Relaxed structures from a DFT study of gaseous SiMe3(NHMe); name: trimethyl(methylamino)silane

They can include metastable forms and fragments. An ion may have rearranged or come apart. Learned potentials proposed many of the starting structures.

The neutral form of SiMe3(NHMe) (4 C, 13 H, 1 N and 1 Si atoms, singlet), relaxed in ωB97X-D3(BJ):
19
pbc="F F F"
Si 0.274 0.247 0.177
C 1.516 -1.124 -0.139
H 2.519 -0.714 -0.344
H 1.597 -1.797 0.73
H 1.223 -1.733 -1.009
C 0.758 1.194 1.715
H 1.774 1.608 1.613
H 0.754 0.542 2.604
H 0.067 2.031 1.902
C 0.258 1.368 -1.321
H -0.06 0.829 -2.228
H -0.428 2.216 -1.173
H 1.266 1.769 -1.516
C -2.007 -1.217 -0.506
N -1.325 -0.359 0.449
H -3.102 -1.144 -0.401
H -1.728 -2.285 -0.426
H -1.764 -0.893 -1.531
H -1.593 -0.537 1.404

The cation of SiMe3(NHMe) (4 C, 13 H, 1 N and 1 Si atoms, charge +1, doublet), relaxed in ωB97X-D3(BJ):
19
pbc="F F F"
Si 0.492 0.078 0.279
C 0.454 1.859 -0.223
H 1.081 2.424 0.488
H 0.871 2.016 -1.229
H -0.557 2.291 -0.181
C 2.116 -0.769 0.063
H 2.537 -0.612 -0.943
H 2.05 -1.851 0.259
H 2.838 -0.352 0.785
C -0.389 -0.292 1.864
H -1.4 0.143 1.9
H 0.191 0.16 2.687
H -0.456 -1.373 2.06
C -1.976 -0.423 -1.238
N -0.603 -0.735 -0.998
H -2.325 0.375 -0.572
H -2.588 -1.337 -1.102
H -2.106 -0.128 -2.298
H -0.231 -1.472 -1.601
